Relaxed point defects in ThO2 (Fm-3m)

Each is one defect in a periodic cell, named by the atoms that it adds and removes. Nearby atoms may have rearranged, and its site needn't be the most stable one. Unless it was free, the lattice is the bulk crystal's, which may come from another functional.

Y in place of one Th atom (O32Th15Y, charge +2, atomic moments summing to 0.9 μB), loosely relaxed in r2SCAN:
48
Lattice="-5.6018 5.6018 -5.6018 5.6018 5.6018 -5.6018 -5.6018 -5.6018 -5.6018" pbc="T T T"
Th -5.661 2.761 -13.958
O -4.14 4.179 -12.655
O -4.143 7.025 -12.676
O -7.006 1.415 -12.589
O -6.977 4.192 -12.614
Th -8.343 2.848 -11.268
Th -5.593 0.002 -11.175
Th -2.786 2.775 -11.184
Th -5.568 5.604 -11.2
O -9.85 -0.808 -9.853
O -9.866 0.628 -9.878
O -4.2 -1.397 -9.797
O -7.065 1.425 -9.75
O -4.198 1.397 -9.8
O -1.341 1.424 -9.844
O -4.192 4.204 -9.802
O -4.194 7 -9.801
O -1.397 6.991 -9.751
O -1.359 9.787 -9.843
O -7.046 -1.423 -9.747
O -1.396 4.219 -9.746
Th -2.775 0 -8.445
Th -5.581 2.827 -8.395
Th -2.84 5.602 -8.379
Th -0.063 2.846 -8.349
Th -8.19 -0.005 -8.198
O -4.138 -1.384 -7.003
O -4.143 1.392 -7.004
O -1.381 1.414 -7.008
O -4.241 4.188 -6.955
O -1.409 4.191 -6.983
O 1.351 4.219 -6.989
O 1.357 6.99 -6.993
O -4.241 -4.18 -6.939
O -6.903 -1.415 -6.908
O -6.905 1.405 -6.91
Y 5.351 5.591 -5.846
Th -2.751 2.761 -5.663
Th -5.548 0 -5.552
Th 2.811 2.828 -5.584
O -1.383 -1.38 -4.251
O -4.192 -1.545 -4.195
O -1.387 1.389 -4.246
O -4.193 1.537 -4.197
Th -2.812 0 -2.814
Th 0.023 2.779 -2.79
O -1.478 -1.415 -1.478
O -1.472 1.4 -1.475
